Relaxed structures from a DFT study of one H2 molecule in borophosphosilicate glass with three B and two P to 14 Si (modelled as Si28B6P4O75)

They can include metastable forms, forms that only their symmetry keeps from distorting, and reference structures, such as a clean host or a free molecule. Many lattices were held, and may come from another functional. Learned potentials proposed many of the starting structures, and made any amorphous part.

A cell of the film with one added H2 (6 B, 2 H, 75 O, 4 P and 28 Si atoms), relaxed in r2SCAN+rVV10:
115
Lattice="11.586 -0.1033 0.2494 -0.1051 11.793 0.2544 0.2481 0.2535 11.7058" pbc="T T T"
O 8.389 1.176 0.434
Si 7.294 2.381 0.413
O -0.015 9.663 0.464
Si 1.84 6.969 0.738
O 2.157 8.588 0.792
O 0.26 6.735 0.912
O 1.905 11.064 0.904
O 5.897 1.783 1.008
O 9.558 8 1.08
Si 5.422 10.338 1.193
O 7.787 3.613 1.312
B 5.936 7.69 1.321
O 7.017 10.658 1.254
O 5.181 8.801 1.615
O 0.081 0.896 1.661
O 9.567 5.446 1.819
Si 10.382 6.808 1.813
O 2.704 6.251 1.904
Si 1.442 0.084 1.954
O 2.567 1.159 2.312
O 10.051 2.85 2.342
Si 8.962 4.046 2.331
O 6.143 6.802 2.333
O 4.761 11.356 2.27
Si 5.523 1.015 2.382
O 9.341 0.272 2.921
Si 10.517 1.402 2.866
O 6.83 0.88 3.292
O 4.532 1.898 3.306
B 3.18 1.753 3.36
O 10.655 7.327 3.359
O 1.074 10.819 3.394
Si 2.728 6.242 3.526
O 8.312 4.237 3.792
Si 5.711 7.053 3.893
Si 8.112 0.225 3.974
O 1.411 7.141 3.958
O 4.103 6.882 4.058
O 2.546 4.795 4.176
O 10.991 1.581 4.429
O 2.506 2.231 4.438
O 11.29 5.122 4.447
P 11.493 6.564 4.444
O 6.07 8.53 4.398
B 1.466 10.529 4.663
O 7.713 10.513 4.716
O 6.568 6.009 4.752
Si 7.571 4.802 5.099
O 2.717 10.871 5.088
O 8.526 1.148 5.243
Si 2.816 3.611 5.231
Si 6.509 9.692 5.408
O 0.553 9.901 5.461
Si 9.998 1.614 5.713
O 4.351 3.778 5.708
O 11.123 7.319 5.744
O 5.272 10.712 5.658
O 6.721 3.607 5.764
B 5.5 3.177 6.164
O 8.684 5.284 6.195
Si 0.315 8.58 6.339
Si 3.79 10.748 6.303
O 9.973 3.023 6.458
O 1.818 3.6 6.508
O 10.506 0.502 6.803
H 4.868 6.404 6.846
O 1.721 7.99 6.833
O 7.008 9.041 6.802
O 3.716 0.216 7.023
O 5.465 2.134 7.034
H 5.221 7.002 7.118
O 3.606 9.399 7.158
Si 9.436 4.311 7.258
B 2.781 8.421 7.591
O 0.889 1.377 7.761
O 10.901 8.775 7.788
Si 4.365 1.379 7.94
Si 1.711 2.785 7.902
O 10.761 4.997 7.952
P 11.017 0.754 8.268
O 3.171 2.364 8.42
O 8.373 3.942 8.402
Si 7.266 9.344 8.364
O 8.725 10.025 8.564
O 3.052 7.804 8.763
O 5.813 4.456 8.921
O 1.031 6.124 8.903
Si 10.262 9.699 8.916
O 6.086 10.315 8.888
O 0.874 3.693 8.95
O 3.547 5.233 9.028
O 11.117 11.088 9.033
O 10.192 1.599 9.117
O 5.112 0.82 9.245
O 7.255 7.978 9.213
P 11.554 4.873 9.308
B 4.88 5.366 9.329
Si 2.536 6.447 9.45
Si 7.329 4.284 9.559
O 5.239 6.474 10.068
Si 5.888 11.404 10.07
O 7.69 5.676 10.326
O 10.414 8.907 10.315
O 2.009 10.164 10.34
Si 6.754 6.991 10.379
O 10.75 4.92 10.515
O 7.384 11.832 10.526
O 7.246 3.089 10.615
O 2.526 6.601 11.044
O 5.14 10.81 11.384
O 6.729 7.764 11.789
Si 10.349 9.444 11.833
P 1.736 10.073 11.764
O 9.542 10.824 11.816
Si 8.218 11.717 11.911

A cell of the film with one added H2 (6 B, 2 H, 75 O, 4 P and 28 Si atoms), relaxed in r2SCAN+rVV10:
115
Lattice="11.586 -0.1033 0.2494 -0.1051 11.793 0.2544 0.2481 0.2535 11.7058" pbc="T T T"
O 8.384 1.169 0.437
Si 7.286 2.372 0.414
O -0.017 9.664 0.463
Si 1.842 6.96 0.728
O 2.151 8.58 0.801
O 0.261 6.718 0.895
O 1.907 11.049 0.931
O 5.888 1.768 1.002
O 9.56 7.991 1.058
Si 5.423 10.318 1.193
O 7.018 10.643 1.25
O 7.769 3.605 1.318
B 5.946 7.667 1.345
O 5.188 8.781 1.619
O 0.078 0.912 1.668
O 9.562 5.437 1.803
Si 10.381 6.797 1.792
O 2.706 6.245 1.896
Si 1.435 0.092 1.96
O 2.568 1.162 2.304
Si 8.939 4.053 2.338
O 4.758 11.337 2.267
Si 5.518 0.997 2.377
O 10.021 2.852 2.373
O 6.153 6.792 2.371
O 9.345 0.262 2.927
Si 10.51 1.403 2.878
O 6.83 0.859 3.276
O 4.535 1.88 3.309
O 10.651 7.325 3.335
B 3.181 1.751 3.356
O 1.053 10.841 3.411
Si 2.725 6.249 3.518
O 8.273 4.288 3.786
O 1.404 7.145 3.942
Si 5.699 7.061 3.922
Si 8.112 0.224 3.975
O 4.087 6.909 4.062
O 2.552 4.802 4.168
O 10.991 1.579 4.439
O 2.505 2.236 4.428
O 11.282 5.129 4.444
P 11.486 6.572 4.428
O 6.072 8.542 4.407
B 1.469 10.547 4.671
O 7.726 10.517 4.742
O 6.518 6.018 4.823
Si 7.546 4.813 5.118
O 2.729 10.888 5.073
O 8.513 1.179 5.224
Si 2.82 3.616 5.22
Si 6.516 9.696 5.424
O 0.572 9.919 5.485
Si 9.986 1.622 5.713
O 4.355 3.769 5.696
O 11.112 7.34 5.718
O 5.283 10.724 5.664
O 6.722 3.595 5.776
B 5.495 3.165 6.164
O 8.672 5.288 6.203
Si 0.306 8.584 6.334
Si 3.794 10.741 6.292
O 9.983 3.033 6.456
O 1.821 3.613 6.495
O 10.46 0.496 6.802
O 1.7 7.975 6.837
O 7.006 9.033 6.815
O 3.707 0.185 7.041
O 5.448 2.116 7.027
O 3.609 9.367 7.104
Si 9.44 4.318 7.257
B 2.785 8.399 7.561
O 0.866 1.387 7.702
O 10.878 8.768 7.773
Si 4.352 1.364 7.94
Si 1.699 2.783 7.879
O 10.759 5.019 7.945
P 11.007 0.749 8.253
O 3.152 2.348 8.407
O 8.39 3.928 8.407
Si 7.261 9.342 8.376
O 8.719 10.029 8.575
O 3.089 7.778 8.723
O 0.864 3.693 8.925
O 5.831 4.455 8.907
O 1.047 6.122 8.894
Si 10.259 9.699 8.907
O 6.077 10.316 8.888
O 3.563 5.221 9.023
O 11.128 11.081 9.007
O 10.195 1.585 9.125
O 7.255 7.988 9.242
O 5.096 0.817 9.254
P 11.56 4.88 9.296
B 4.895 5.355 9.327
Si 2.554 6.44 9.437
Si 7.342 4.277 9.557
O 5.25 6.457 10.075
Si 5.877 11.4 10.073
O 7.705 5.67 10.321
O 10.429 8.91 10.304
Si 6.763 6.979 10.392
O 2.024 10.167 10.355
H 1.378 1.178 10.506
O 10.763 4.927 10.509
O 7.372 11.834 10.528
O 7.243 3.086 10.617
H 0.753 1.552 10.667
O 2.54 6.613 11.029
O 5.137 10.792 11.386
O 6.74 7.723 11.817
Si 10.352 9.443 11.822
P 1.738 10.068 11.776
O 9.539 10.82 11.804
Si 8.213 11.711 11.909

A cell of the film with one added H2 (6 B, 2 H, 75 O, 4 P and 28 Si atoms), relaxed in r2SCAN+rVV10:
115
Lattice="11.586 -0.1033 0.2494 -0.1051 11.793 0.2544 0.2481 0.2535 11.7058" pbc="T T T"
O 8.368 1.217 0.41
Si 7.256 2.406 0.392
O -0.034 9.629 0.425
Si 1.802 6.94 0.71
O 2.139 8.555 0.728
O 0.219 6.734 0.888
O 5.866 1.791 0.985
O 1.866 11.016 0.968
O 9.524 8.021 1.089
Si 5.44 10.352 1.188
O 7.03 10.689 1.248
O 7.734 3.644 1.29
B 5.944 7.674 1.322
O 0.037 0.91 1.626
O 5.222 8.81 1.59
O 9.526 5.458 1.802
Si 10.347 6.816 1.803
O 2.654 6.232 1.891
Si 1.38 0.086 1.974
O 2.528 1.14 2.313
O 9.982 2.852 2.323
Si 8.91 4.063 2.316
O 4.775 11.359 2.276
Si 5.504 1.037 2.371
O 6.116 6.794 2.351
Si 10.465 1.405 2.835
O 9.299 0.263 2.903
H 2.817 9.127 3.017
O 6.814 0.95 3.284
O 4.493 1.909 3.282
B 3.147 1.728 3.361
O 10.634 7.318 3.351
H 3.421 9.277 3.42
Si 2.679 6.175 3.513
O 0.953 10.884 3.453
O 8.253 4.263 3.773
Si 5.659 7.032 3.905
Si 8.066 0.225 3.956
O 1.371 7.074 3.97
O 2.47 4.716 4.132
O 4.067 6.764 4.066
O 10.955 1.585 4.391
O 11.212 5.087 4.419
P 11.445 6.524 4.436
O 5.93 8.534 4.399
O 2.486 2.167 4.464
O 7.596 10.516 4.66
B 1.346 10.571 4.718
O 6.549 6.047 4.801
Si 7.533 4.809 5.099
O 8.512 1.102 5.247
Si 2.771 3.57 5.224
O 2.567 10.961 5.187
Si 6.395 9.712 5.382
O 0.45 9.87 5.472
O 5.158 10.738 5.618
Si 9.985 1.592 5.69
O 6.675 3.609 5.742
O 4.304 3.776 5.692
O 11.077 7.267 5.743
B 5.455 3.18 6.149
O 8.659 5.264 6.191
Si 0.247 8.539 6.343
Si 3.703 10.774 6.33
O 9.95 3 6.438
O 1.775 3.565 6.505
O 10.544 0.487 6.759
O 1.667 7.983 6.832
O 6.909 9.076 6.778
O 5.424 2.138 7.02
O 3.693 0.206 7.1
O 3.551 9.394 7.141
Si 9.414 4.283 7.241
B 2.73 8.418 7.583
O 0.887 1.341 7.794
O 10.829 8.699 7.798
Si 1.684 2.766 7.91
O 10.734 4.973 7.937
Si 4.348 1.399 7.967
P 11.009 0.713 8.243
Si 7.197 9.37 8.336
O 3.151 2.383 8.438
O 8.355 3.897 8.383
O 8.673 10.025 8.509
O 3.015 7.799 8.753
O 5.799 4.473 8.862
O 1.006 6.104 8.876
Si 10.196 9.67 8.892
O 6.043 10.366 8.871
O 0.835 3.674 8.95
O 3.532 5.238 8.979
O 11.092 11.036 8.985
O 10.156 1.541 9.083
O 7.178 8.017 9.205
O 5.12 0.88 9.276
P 11.524 4.859 9.294
B 4.862 5.367 9.294
Si 2.508 6.43 9.426
Si 7.307 4.288 9.518
O 5.214 6.455 10.063
Si 5.881 11.44 10.071
O 7.685 5.693 10.25
O 10.317 8.907 10.309
O 2.014 10.236 10.342
Si 6.728 6.99 10.357
O 10.721 4.925 10.501
O 7.39 11.838 10.511
O 7.193 3.117 10.598
O 2.49 6.551 11.024
O 5.143 10.836 11.387
O 6.733 7.708 11.795
Si 10.312 9.454 11.824
P 1.719 10.07 11.754
O 9.554 10.864 11.821
Si 8.222 11.749 11.899

A cell of the film with one added H2 (6 B, 2 H, 75 O, 4 P and 28 Si atoms), relaxed in r2SCAN+rVV10:
115
Lattice="11.586 -0.1033 0.2494 -0.1051 11.793 0.2544 0.2481 0.2535 11.7058" pbc="T T T"
O 8.479 1.133 0.385
Si 7.38 2.333 0.39
O 0.026 9.611 0.383
Si 1.926 6.959 0.725
O 2.206 8.586 0.784
O 1.9 11.064 0.822
O 0.349 6.682 0.871
O 5.993 1.71 0.981
O 9.633 7.919 1.029
Si 5.452 10.325 1.221
O 7.852 3.548 1.32
B 5.998 7.675 1.35
O 7.045 10.665 1.286
O 5.238 8.783 1.644
O 9.638 5.39 1.771
Si 10.468 6.74 1.767
Si 1.438 0.045 1.896
O 11.611 0.681 1.914
O 2.784 6.261 1.907
O 2.515 1.174 2.225
Si 9.018 4.02 2.33
O 4.773 11.35 2.282
Si 5.527 1.022 2.367
O 10.134 2.852 2.371
O 6.212 6.789 2.365
O 9.238 0.365 2.921
Si 10.512 1.372 2.876
O 4.488 1.973 3.155
H 9.722 9.811 3.21
B 3.146 1.782 3.255
O 10.736 7.226 3.319
O 1.178 10.751 3.327
O 6.742 0.912 3.405
H 10.428 9.651 3.375
Si 2.802 6.238 3.53
O 8.347 4.26 3.777
Si 5.772 7.052 3.92
Si 8.067 0.283 4.03
O 1.475 7.114 3.972
O 4.161 6.9 4.078
O 2.638 4.786 4.169
O 11.007 1.502 4.436
O 2.496 2.226 4.362
P 11.56 6.522 4.447
O 6.149 8.532 4.405
O 11.378 5.079 4.512
B 1.538 10.519 4.618
O 6.598 6.004 4.808
O 7.731 10.558 4.767
Si 7.618 4.792 5.107
O 2.764 10.915 5.061
Si 2.867 3.568 5.196
O 8.535 1.191 5.291
Si 6.546 9.692 5.435
O 0.624 9.895 5.414
Si 10.034 1.599 5.733
O 4.405 3.668 5.671
O 11.153 7.33 5.704
O 5.297 10.694 5.676
O 6.778 3.586 5.765
B 5.565 3.131 6.167
O 8.749 5.266 6.186
Si 0.317 8.601 6.309
Si 3.809 10.759 6.295
O 10.069 3.019 6.461
O 1.877 3.555 6.48
O 10.532 0.487 6.825
O 7.034 9.025 6.825
O 1.676 8.001 6.904
O 3.756 0.229 7.016
O 5.548 2.119 7.077
O 3.578 9.409 7.128
Si 9.523 4.312 7.25
B 2.788 8.416 7.587
O 10.842 8.842 7.691
O 0.936 1.354 7.765
Si 1.764 2.762 7.885
O 10.844 5.017 7.935
Si 4.417 1.369 7.953
P 11.059 0.749 8.284
O 3.222 2.358 8.421
O 8.473 3.946 8.407
Si 7.282 9.333 8.387
O 8.717 10.064 8.585
O 3.162 7.755 8.705
O 0.932 3.681 8.925
O 5.915 4.458 8.907
O 1.121 6.107 8.919
Si 10.257 9.712 8.889
O 6.075 10.271 8.913
O 3.641 5.206 9.025
O 10.249 1.61 9.132
O 11.137 11.082 9.059
O 7.323 7.973 9.243
O 5.129 0.788 9.268
P 11.628 4.869 9.296
B 4.971 5.348 9.331
Si 2.635 6.426 9.44
Si 7.424 4.28 9.56
O 5.318 6.449 10.084
Si 5.897 11.366 10.092
O 7.772 5.666 10.347
O 10.433 8.865 10.254
O 2.083 10.096 10.289
Si 6.828 6.976 10.404
O 10.815 4.913 10.498
O 7.398 11.786 10.537
O 7.325 3.075 10.605
O 2.644 6.609 11.032
O 5.159 10.78 11.414
P 1.78 10.039 11.709
O 6.788 7.746 11.816
Si 10.385 9.377 11.782
O 9.549 10.738 11.808
Si 8.253 11.671 11.91

A cell of the film with one added H2 (6 B, 2 H, 75 O, 4 P and 28 Si atoms), relaxed in r2SCAN+rVV10:
115
Lattice="11.5217 0.0742 -0.0318 0.0749 11.6752 -0.374 -0.0308 -0.3733 11.58" pbc="T T T"
O 1.99 3.348 0.228
Si 8.488 8.107 0.247
O 4.159 7.696 0.283
O 3.759 10.428 0.324
O 6.313 11.066 0.266
Si 7.168 0.704 0.391
Si 3.574 3.648 0.384
O 1.834 6.601 0.363
Si 0.285 0.732 0.461
O 9.172 9.54 0.477
O 3.887 5.233 0.556
O 11.144 11.28 0.827
P 3.325 6.657 0.855
O 8.615 0.448 1.056
O 9.459 5.093 1.078
O 6.474 1.96 1.167
Si 5.037 10.773 1.225
Si 9.609 10.903 1.2
B 1.126 3.178 1.284
O 0.37 2.053 1.393
O 4.08 2.961 1.749
O 8.262 7.387 1.686
Si 5.259 1.986 2.24
O 1.076 4.129 2.261
Si 8.807 5.967 2.274
O 4.669 0.493 2.405
O 3.138 6.722 2.421
O 5.422 9.679 2.361
O 9.48 10.748 2.8
O 7.525 5.213 2.915
H 9.753 2.708 2.954
O 9.997 6.24 3.325
O 5.266 5.561 3.419
H 9.356 2.87 3.567
O 5.738 2.539 3.693
B 6.574 5.865 3.659
Si 3.751 5.955 3.73
B 5.291 9.779 3.723
Si 1.435 3.995 3.833
O 2.888 4.652 4.08
Si 10.315 11.06 4.144
O 11.402 0.447 4.152
O 1.566 2.431 4.197
O 4.158 10.347 4.243
O 6.947 6.833 4.529
O 6.271 9.344 4.557
O 0.328 4.776 4.703
O 10.987 9.7 4.725
Si 10.535 5.792 4.773
Si 0.966 1.196 5.039
O 3.583 6.98 5.011
O 6.94 0.964 5.149
P 5.771 2.024 5.17
O 8.713 8.604 5.235
O 4.47 1.186 5.311
Si 7.156 8.22 5.293
Si 3.744 11.487 5.295
O 2.118 0.174 5.493
O 9.351 4.972 5.49
O 10.925 7.149 5.57
O 9.274 -0.022 5.67
Si 10.258 8.616 5.686
Si 8.192 1.028 6.234
O 8.793 2.514 6.229
O 5.936 3.054 6.179
O 0.218 1.809 6.33
O 5.274 5.721 6.458
P 4.118 6.606 6.452
Si 9.168 3.989 6.762
O 4.028 11.025 6.806
O 6.804 8.171 6.88
O 4.415 7.995 7.107
O 2.878 6.024 7.219
O 10.409 9.085 7.221
O 1.738 3.679 7.381
Si 0.356 2.884 7.51
O 10.634 3.967 7.49
O 7.604 0.509 7.629
O 8.083 4.659 7.725
B 5.721 8.015 7.682
Si 2.731 4.681 8.156
O 4.111 3.939 8.431
O 10.909 -0.169 8.503
Si 10.26 10.058 8.474
O 6.043 10.675 8.481
Si 4.545 -0.248 8.626
O 4.787 1.352 8.602
Si 7.493 11.403 8.651
O 9.413 1.828 8.931
O 0.408 1.992 8.906
O 8.714 10.337 8.859
O 5.795 7.886 9.015
Si 4.965 2.827 9.225
Si 7.523 4.524 9.227
P 10.683 1.196 9.254
O 6.493 3.292 9.342
O 3.591 10.964 9.398
O 2.088 5.127 9.563
O 6.788 5.876 9.711
O 11.109 9.462 9.703
O 0.527 7.24 9.858
B 6.574 7.207 9.906
B 0.683 8.59 9.954
O 8.81 4.298 10.184
O 1.901 9.107 10.266
O 7.284 0.604 10.389
Si 1.049 5.877 10.528
O 4.341 2.7 10.719
Si 2.77 10.409 10.666
O 10.832 0.866 10.752
O 11.325 4.968 10.798
O 9.461 6.767 10.989
O 7.104 7.893 10.964
Si 9.751 5.171 11.135
O 1.7 -0.08 11.523

A cell of the film with one added H2 (6 B, 2 H, 75 O, 4 P and 28 Si atoms), relaxed in r2SCAN+rVV10:
115
Lattice="11.5217 0.0742 -0.0318 0.0749 11.6752 -0.374 -0.0308 -0.3733 11.58" pbc="T T T"
O 1.999 3.339 0.233
Si 8.488 8.12 0.238
O 4.151 7.713 0.333
O 3.792 10.445 0.303
O 6.343 11.083 0.274
Si 7.192 0.725 0.405
Si 3.58 3.655 0.389
O 1.825 6.617 0.365
Si 0.292 0.725 0.461
O 3.877 5.245 0.542
O 9.168 9.557 0.453
O 11.159 11.271 0.83
P 3.311 6.662 0.871
O 8.636 0.467 1.076
O 9.459 5.114 1.082
O 6.494 1.979 1.177
Si 5.058 10.79 1.219
Si 9.62 10.904 1.199
B 1.133 3.169 1.287
O 0.37 2.048 1.39
O 8.271 7.414 1.685
O 4.097 2.985 1.759
Si 5.273 2.004 2.244
O 1.088 4.12 2.265
Si 8.808 5.992 2.275
O 4.679 0.511 2.396
O 3.109 6.691 2.435
O 5.442 9.698 2.356
O 9.494 10.718 2.796
O 7.521 5.237 2.909
O 9.993 6.253 3.334
O 5.255 5.539 3.412
B 6.557 5.873 3.648
O 5.758 2.546 3.7
Si 3.743 5.933 3.738
B 5.303 9.803 3.716
Si 1.432 3.981 3.84
O 2.887 4.629 4.104
O 11.386 0.44 4.169
O 1.552 2.416 4.202
O 4.165 10.37 4.224
Si 10.308 11.039 4.151
O 6.9 6.853 4.516
O 6.277 9.375 4.561
O 0.321 4.769 4.699
O 10.987 9.69 4.749
Si 10.529 5.785 4.777
Si 0.961 1.181 5.05
O 3.586 6.963 5.015
O 6.912 0.95 5.173
P 5.764 2.032 5.176
O 8.711 8.582 5.207
O 4.443 1.219 5.297
Si 7.148 8.232 5.283
Si 3.75 11.5 5.286
O 2.115 0.158 5.5
O 9.345 4.95 5.478
O 10.915 7.135 5.592
O 9.246 -0.049 5.661
Si 10.244 8.602 5.696
Si 8.181 1.011 6.238
O 8.797 2.49 6.222
O 5.937 3.058 6.188
O 0.228 1.794 6.346
O 5.281 5.717 6.471
P 4.123 6.6 6.456
Si 9.168 3.968 6.752
O 4.074 11.038 6.788
O 6.807 8.183 6.873
H 1.566 9.578 7.045
O 4.42 7.997 7.096
O 2.883 6.025 7.228
O 10.346 9.074 7.232
H 1.912 8.972 7.311
O 1.74 3.678 7.394
Si 0.36 2.878 7.519
O 10.636 3.956 7.478
O 7.614 0.498 7.644
O 8.088 4.637 7.72
B 5.725 8.02 7.674
Si 2.734 4.683 8.166
O 4.114 3.943 8.442
O 10.886 -0.167 8.487
Si 10.249 10.058 8.481
O 6.045 10.683 8.512
Si 4.552 -0.244 8.625
O 4.788 1.356 8.612
Si 7.498 11.409 8.674
O 9.412 1.84 8.948
O 0.407 1.987 8.914
O 8.713 10.34 8.899
O 5.795 7.886 9.007
Si 4.969 2.83 9.235
Si 7.53 4.521 9.223
P 10.678 1.193 9.256
O 6.497 3.294 9.349
O 3.571 10.956 9.369
O 2.092 5.132 9.572
O 6.798 5.88 9.691
O 11.13 9.476 9.693
O 0.531 7.246 9.845
B 6.579 7.208 9.895
B 0.694 8.595 9.952
O 8.814 4.305 10.187
O 1.91 9.098 10.294
O 7.298 0.626 10.403
Si 1.048 5.886 10.527
O 10.836 0.842 10.748
O 4.351 2.703 10.73
Si 2.778 10.411 10.661
O 11.325 4.977 10.798
O 9.462 6.778 10.984
O 7.1 7.891 10.958
Si 9.751 5.183 11.136
O 1.711 -0.079 11.525

A cell of the film with one added H2 (6 B, 2 H, 75 O, 4 P and 28 Si atoms), relaxed in r2SCAN+rVV10:
115
Lattice="11.5217 0.0742 -0.0318 0.0749 11.6752 -0.374 -0.0308 -0.3733 11.58" pbc="T T T"
O 1.986 3.348 0.221
Si 8.483 8.116 0.237
O 4.182 7.692 0.299
O 3.753 10.426 0.328
O 6.306 11.067 0.263
Si 7.162 0.705 0.393
Si 3.57 3.644 0.381
O 1.85 6.611 0.351
Si 0.276 0.738 0.467
O 3.891 5.228 0.546
O 9.149 9.559 0.455
O 11.135 11.287 0.831
P 3.336 6.654 0.854
O 8.604 0.458 1.071
O 9.476 5.115 1.089
O 6.462 1.961 1.163
Si 5.034 10.771 1.226
Si 9.599 10.906 1.2
B 1.125 3.183 1.281
O 0.365 2.06 1.396
O 4.069 2.958 1.749
O 8.265 7.406 1.683
H 0.26 8.525 1.669
Si 5.25 1.985 2.24
H 11.458 8.303 2.241
O 1.086 4.136 2.256
Si 8.811 5.989 2.277
O 4.663 0.491 2.407
O 3.136 6.706 2.418
O 5.43 9.681 2.36
O 9.473 10.732 2.799
O 7.529 5.225 2.909
O 9.989 6.265 3.341
O 5.269 5.553 3.419
O 5.732 2.537 3.692
Si 3.753 5.946 3.729
B 6.575 5.868 3.657
B 5.312 9.784 3.724
Si 1.436 3.995 3.83
O 2.892 4.643 4.085
Si 10.303 11.051 4.144
O 11.371 0.461 4.157
O 1.55 2.43 4.193
O 4.184 10.351 4.251
O 6.941 6.837 4.529
O 6.3 9.354 4.55
O 0.327 4.779 4.694
O 10.989 9.699 4.728
Si 10.537 5.797 4.78
Si 0.961 1.188 5.032
O 3.581 6.977 5.003
O 6.928 0.961 5.153
P 5.767 2.029 5.171
O 8.724 8.588 5.245
O 4.459 1.201 5.322
Si 7.163 8.22 5.296
Si 3.742 11.491 5.289
O 2.116 0.153 5.446
O 9.356 4.968 5.492
O 10.939 7.148 5.582
O 9.252 -0.048 5.671
Si 10.268 8.614 5.695
Si 8.186 1.022 6.231
O 8.812 2.498 6.21
O 5.945 3.062 6.174
O 0.248 1.784 6.349
P 4.116 6.61 6.445
O 5.275 5.727 6.454
Si 9.182 3.97 6.755
O 4 11.04 6.809
O 6.802 8.174 6.881
O 4.412 8.002 7.093
O 2.88 6.023 7.214
O 10.419 9.089 7.227
O 1.759 3.667 7.39
Si 0.376 2.873 7.517
O 10.653 3.955 7.474
O 7.602 0.52 7.634
O 8.1 4.626 7.73
B 5.716 8.014 7.677
Si 2.744 4.685 8.157
O 4.128 3.955 8.441
O 10.898 -0.16 8.507
Si 10.256 10.064 8.477
O 6.033 10.677 8.47
Si 4.536 -0.24 8.624
O 4.788 1.359 8.597
Si 7.485 11.402 8.648
O 9.414 1.845 8.934
O 0.411 1.994 8.92
O 8.706 10.334 8.851
O 5.779 7.868 9.008
Si 4.971 2.829 9.23
Si 7.537 4.511 9.231
P 10.679 1.204 9.26
O 6.501 3.285 9.357
O 3.589 10.978 9.406
O 2.092 5.136 9.557
O 6.801 5.87 9.692
O 11.105 9.471 9.709
O 0.527 7.249 9.856
B 6.572 7.198 9.895
B 0.68 8.599 9.954
O 8.818 4.3 10.2
O 1.898 9.115 10.266
O 7.282 0.598 10.39
Si 1.055 5.887 10.523
O 4.338 2.691 10.72
Si 2.765 10.417 10.671
O 10.822 0.868 10.757
O 11.332 4.979 10.799
O 9.464 6.777 10.986
O 7.099 7.886 10.952
Si 9.759 5.183 11.142
O 1.692 -0.076 11.531

A cell of the film with one added H2 (6 B, 2 H, 75 O, 4 P and 28 Si atoms), relaxed in r2SCAN+rVV10:
115
Lattice="11.5217 0.0742 -0.0318 0.0749 11.6752 -0.374 -0.0308 -0.3733 11.58" pbc="T T T"
O 1.99 3.348 0.225
Si 8.486 8.114 0.248
O 4.165 7.707 0.322
O 3.763 10.437 0.313
O 6.313 11.072 0.262
Si 7.168 0.71 0.393
Si 3.573 3.654 0.384
O 1.834 6.622 0.378
Si 0.278 0.743 0.471
O 3.881 5.24 0.547
O 9.166 9.55 0.475
O 11.138 11.291 0.835
P 3.325 6.662 0.873
O 8.609 0.457 1.071
O 9.464 5.106 1.089
O 6.468 1.966 1.162
Si 5.037 10.778 1.22
Si 9.604 10.909 1.207
B 1.132 3.184 1.287
O 0.368 2.064 1.402
O 8.259 7.399 1.689
O 4.078 2.972 1.752
H 1.546 9.471 2.027
Si 5.254 1.992 2.237
O 1.1 4.136 2.263
Si 8.811 5.983 2.281
O 4.664 0.498 2.4
O 3.136 6.699 2.438
O 5.43 9.687 2.354
H 1.599 9.348 2.76
O 9.477 10.74 2.806
O 7.533 5.221 2.924
O 9.998 6.261 3.334
O 5.274 5.554 3.437
O 5.741 2.54 3.689
Si 3.759 5.943 3.747
B 6.581 5.866 3.672
B 5.314 9.785 3.717
Si 1.444 3.995 3.838
O 2.899 4.639 4.104
O 11.371 0.47 4.166
O 1.558 2.43 4.2
Si 10.307 11.058 4.152
O 4.187 10.348 4.25
O 6.949 6.835 4.544
O 6.306 9.351 4.539
O 0.333 4.78 4.698
O 10.996 9.706 4.732
Si 10.543 5.8 4.777
Si 0.967 1.19 5.04
O 3.583 6.978 5.019
O 6.931 0.965 5.154
P 5.77 2.032 5.168
O 8.729 8.595 5.245
O 4.461 1.202 5.311
Si 7.169 8.226 5.297
Si 3.748 11.492 5.285
O 2.12 0.149 5.446
O 9.362 4.974 5.491
O 10.943 7.152 5.579
O 9.255 -0.044 5.68
Si 10.273 8.618 5.695
Si 8.188 1.028 6.233
O 8.814 2.504 6.209
O 5.941 3.067 6.171
O 0.262 1.79 6.358
O 5.278 5.738 6.476
P 4.119 6.62 6.463
Si 9.184 3.977 6.753
O 4.014 11.047 6.805
O 6.805 8.192 6.881
O 4.416 8.015 7.102
O 2.881 6.04 7.235
O 10.424 9.093 7.228
O 1.756 3.685 7.406
Si 0.378 2.881 7.525
O 10.652 3.958 7.477
O 7.598 0.531 7.636
O 8.099 4.634 7.725
B 5.722 8.029 7.681
Si 2.742 4.699 8.175
O 10.908 -0.157 8.512
O 4.126 3.966 8.451
Si 10.26 10.069 8.477
O 6.034 10.69 8.478
Si 4.539 -0.228 8.623
O 4.788 1.371 8.598
Si 7.489 11.412 8.65
O 8.709 10.343 8.847
O 9.416 1.844 8.934
O 0.413 2.002 8.929
O 5.792 7.886 9.012
Si 4.972 2.839 9.234
Si 7.539 4.521 9.227
P 10.682 1.208 9.265
O 6.502 3.296 9.357
O 3.582 10.99 9.396
O 2.097 5.148 9.579
O 6.809 5.882 9.691
O 11.103 9.474 9.711
B 6.582 7.21 9.897
O 0.525 7.254 9.871
B 0.679 8.604 9.96
O 8.822 4.304 10.193
O 1.899 9.122 10.263
O 7.29 0.608 10.392
Si 1.053 5.894 10.542
O 4.344 2.701 10.725
Si 2.766 10.426 10.663
O 10.822 0.873 10.762
O 11.332 4.98 10.811
O 9.465 6.775 10.997
O 7.106 7.894 10.958
Si 9.758 5.181 11.146
O 1.693 -0.071 11.533
